Relaxed surfaces of InN2Al (P3m1)

Miller indices refer to the conventional cell with roughly a = 3.3 Å, c = 5.4 Å. A slab's termination, or an adsorbate's site, needn't be the most stable one. Unless it was free, the lattice is the bulk crystal's, which may come from another functional.

A (10-10) slab (5 Al, 5 In and 10 N atoms), relaxed in r2SCAN+rVV10 with the first 8 atoms held:
20
Lattice="3.3003 0 0 0 5.4466 0 0 0 26.7252" pbc="T T F"
Al 1.65 2.711 10.981
N 1.65 4.569 10.981
N 1.65 2.165 12.886
In 1.65 5.435 12.886
Al 0 2.711 13.839
N 0 4.569 13.839
N 0 2.165 15.744
In 0 5.435 15.744
In 1.65 5.444 7.214
N 1.65 2.009 7.518
N 0 4.472 8.017
Al 0 2.596 8.188
In 0 5.43 9.999
N 0 2.154 10.12
Al 1.65 2.738 16.59
N 1.65 4.595 16.753
N 1.65 2.131 18.471
In 1.65 5.399 18.82
Al 0 2.865 19.063
N 0 4.514 19.688

A (11-20) slab (7 Al, 7 In and 14 N atoms), relaxed in r2SCAN+rVV10:
28
Lattice="5.4466 0 0 0 5.7162 0 0 0 24.2408" pbc="T T F"
N 4.479 1.841 6.963
In 5.438 3.664 7.12
N 2.017 3.735 7.485
Al 2.811 2.115 7.589
In 5.422 0.948 8.657
N 4.559 4.749 8.716
N 2.152 0.945 8.917
Al 2.688 4.787 8.876
N 4.608 1.896 10.407
In 0.016 3.83 10.423
Al 2.736 1.929 10.533
N 2.199 3.827 10.531
In 0.01 0.983 12.12
N 2.2 0.964 12.12
Al 2.75 4.779 12.12
N 4.622 4.768 12.12
Al 2.736 1.929 13.708
N 2.199 3.827 13.709
N 4.608 1.896 13.834
In 0.016 3.83 13.817
N 2.152 0.945 15.324
Al 2.688 4.787 15.365
N 4.559 4.749 15.525
In 5.422 0.948 15.583
Al 2.811 2.115 16.652
N 2.017 3.735 16.756
In 5.438 3.664 17.121
N 4.479 1.841 17.278

A (01-11) slab (6 Al, 6 In and 12 N atoms), relaxed in r2SCAN+rVV10 with the first 10 atoms held:
24
Lattice="3.3003 0 0 -1.6501 6.1509 0 0 0 29.1032" pbc="T T F"
Al 0 5.942 11.81
In 1.65 3.088 12.232
N 0 2.764 13.478
N 1.65 0.193 13.751
Al 0 1.12 14.341
In 0 4.416 14.762
N 1.65 4.092 16.009
N 0 1.521 16.282
Al 1.65 2.448 16.872
In 1.65 5.745 17.293
In 0 5.243 7.255
N 1.65 6.079 8.303
N 0 3.765 8.994
In 0 1.677 9.517
Al 1.65 4.566 9.513
N 1.65 1.422 10.853
N 1.65 5.051 11.336
N 0 5.47 18.569
N 1.65 2.791 18.763
Al 0 3.707 19.28
In 1.65 0.977 20.046
N 0 4.01 21.141
N 0 0.417 21.202
Al 1.65 4.762 21.428

A (01-13) slab (14 Al, 14 In and 28 N atoms), relaxed in r2SCAN+rVV10 with the first 24 atoms held:
56
Lattice="6.6005 0 0 -1.6501 10.158 0 0 0 23.84" pbc="T T F"
N 0 1.138 10.25
N 3.3 1.138 10.25
N 1.65 6.79 10.235
N 4.95 6.79 10.235
Al 0 7.887 10.285
Al 3.3 7.887 10.285
In 0 3.21 10.54
In 3.3 3.21 10.54
Al 0 0.142 11.817
Al 3.3 0.142 11.817
N 1.65 3.55 11.782
N 4.95 3.55 11.782
N 0 9.203 11.767
N 3.3 9.203 11.767
In 1.65 5.623 12.073
In 4.95 5.623 12.073
N 0 1.457 13.3
N 3.3 1.457 13.3
Al 1.65 2.554 13.35
Al 4.95 2.554 13.35
N 0 5.963 13.315
N 3.3 5.963 13.315
In 0 8.035 13.605
In 3.3 8.035 13.605
In 1.723 8.601 7.152
In 4.881 8.597 7.154
N 2.697 6.49 7.343
N 3.903 6.488 7.343
N 1.637 2.294 7.529
N 4.961 2.325 7.515
Al 0.003 3.057 7.616
Al 3.294 2.987 7.675
N 0 8.717 8.518
N 0.002 4.668 8.617
N 3.303 8.839 8.662
N 3.296 4.446 8.849
Al 1.713 5.495 8.868
Al 4.886 5.491 8.866
In 1.648 0.662 8.996
In 4.953 0.728 9.003
N 1.651 3.87 14.772
N 4.949 3.87 14.772
Al 0 4.896 14.847
Al 3.3 4.866 14.85
N 1.653 8.432 14.882
N 4.947 8.432 14.892
In -0.001 0.369 15.333
In 3.302 0.392 15.321
Al 1.65 6.982 16.04
Al 4.95 6.976 16.047
N 0 6.208 16.184
N 3.299 6.168 16.209
N 1.674 0.868 16.506
N 4.928 0.872 16.508
In 1.385 2.878 16.756
In 5.219 2.881 16.756

A (10-10) slab (7 Al, 7 In and 14 N atoms), relaxed in r2SCAN+rVV10 with the first 8 atoms held:
28
Lattice="3.3003 0 0 0 5.4466 0 0 0 32.4414" pbc="T T F"
Al 0 2.711 13.839
N 0 4.569 13.839
N 0 2.165 15.744
In 0 5.435 15.744
Al 1.65 2.711 16.697
N 1.65 4.569 16.697
N 1.65 2.165 18.602
In 1.65 5.435 18.602
In 1.65 5.395 7.205
N 1.65 1.953 7.556
N 0 4.422 8
Al 0 2.551 8.216
In 0 5.402 9.972
N 0 2.119 10.156
N 1.65 4.544 10.935
Al 1.65 2.672 11.028
N 1.65 2.158 12.921
In 1.65 5.425 12.861
Al 0 2.714 19.52
N 0 4.577 19.582
N 0 2.138 21.391
In 0 5.392 21.539
Al 1.65 2.686 22.265
N 1.65 4.535 22.514
N 1.65 2.059 24.154
In 1.65 5.335 24.585
Al 0 2.8 24.749
N 0 4.429 25.43

A (11-20) slab (11 Al, 11 In and 22 N atoms), relaxed in r2SCAN+rVV10 with the first 12 atoms held:
44
Lattice="5.4466 0 0 0 5.7162 0 0 0 30.8413" pbc="T T F"
Al 2.711 1.905 13.771
N 4.569 1.905 13.771
N 2.165 3.811 13.771
In 5.435 3.811 13.771
N 2.165 0.953 15.421
In 5.435 0.953 15.421
Al 2.711 4.764 15.421
N 4.569 4.764 15.421
Al 2.711 1.905 17.071
N 4.569 1.905 17.071
N 2.165 3.811 17.071
In 5.435 3.811 17.071
N 4.392 1.817 6.956
In 5.355 3.638 7.115
N 1.929 3.707 7.518
Al 2.734 2.091 7.612
In 5.352 0.921 8.642
N 4.481 4.728 8.708
N 2.077 0.921 8.942
Al 2.614 4.765 8.899
N 4.54 1.879 10.384
In 5.401 3.807 10.404
Al 2.674 1.908 10.56
N 2.134 3.806 10.565
In 5.41 0.962 12.077
N 4.568 4.754 12.093
N 2.15 0.948 12.162
Al 2.702 4.762 12.153
N 2.15 0.948 18.679
Al 2.702 4.762 18.688
N 4.568 4.754 18.748
In 5.41 0.962 18.764
Al 2.674 1.908 20.281
N 2.134 3.806 20.276
In 5.401 3.807 20.437
N 4.54 1.879 20.457
N 2.077 0.921 21.899
Al 2.614 4.765 21.942
N 4.481 4.728 22.133
In 5.352 0.921 22.199
Al 2.734 2.091 23.23
N 1.929 3.707 23.323
In 5.355 3.638 23.726
N 4.392 1.817 23.885
